Relaxed crystal structures

Pr2C2Te (C2/c), relaxed in r2SCAN:
{"group": "C2/c", "cell": {"a": 14.784, "b": 4.393, "c": 7.264, "beta": 101.03}, "sites": [["Pr", "8f", 0.1496, 0.1979, 0.1437], ["C", "8f", 0.2309, 0.3694, 0.5303], ["Te", "4e", 0, 0.7093, 0.25]]}

Hf6PtC4 (Cmcm), relaxed in r2SCAN:
{"group": "Cmcm", "cell": {"a": 3.323, "b": 11.054, "c": 17.463}, "sites": [["Hf", "4a", 0, 0, 0], ["Hf", "4c", 0, 0.1526, 0.25], ["Hf", "8f", 0, 0.2759, 0.5782], ["Hf", "8f", 0, 0.4591, 0.1509], ["Pt", "4c", 0, 0.8361, 0.25], ["C", "8f", 0, 0.0901, 0.1212], ["C", "8f", 0, 0.3611, 0.0395]]}

Hf6PtC4 (C2/m), relaxed in r2SCAN:
{"group": "C2/m", "cell": {"a": 5.803, "b": 10.517, "c": 5.783, "beta": 109.91}, "sites": [["Pt", "2a", 0, 0, 0], ["Hf", "4i", 0.2728, 0, 0.7259], ["Hf", "8j", 0.258, 0.1944, 0.2532], ["C", "4g", 0, 0.3352, 0], ["C", "4h", 0, 0.1611, 0.5]]}

Th6PdC4 (Cmcm), relaxed in r2SCAN:
{"group": "Cmcm", "cell": {"a": 3.801, "b": 12.542, "c": 19.782}, "sites": [["Th", "4a", 0, 0, 0], ["Th", "4c", 0, 0.1523, 0.25], ["Th", "8f", 0, 0.2769, 0.5786], ["Th", "8f", 0, 0.4537, 0.1531], ["Pd", "4c", 0, 0.8292, 0.25], ["C", "8f", 0, 0.0826, 0.1257], ["C", "8f", 0, 0.3579, 0.0396]]}

Al4SiC4 (Pnma), relaxed in r2SCAN:
{"group": "Pnma", "cell": {"a": 21.652, "b": 3.263, "c": 5.69}, "sites": [["Al", "4c", 0.0445, 0.25, 0.0887], ["Al", "4c", 0.1565, 0.25, 0.754], ["Al", "4c", 0.2568, 0.25, 0.0815], ["Al", "4c", 0.4523, 0.25, 0.079], ["Si", "4c", 0.3412, 0.25, 0.7488], ["C", "4c", 0.0013, 0.25, 0.7485], ["C", "4c", 0.1337, 0.25, 0.0961], ["C", "4c", 0.2535, 0.25, 0.7479], ["C", "4c", 0.3628, 0.25, 0.07]]}
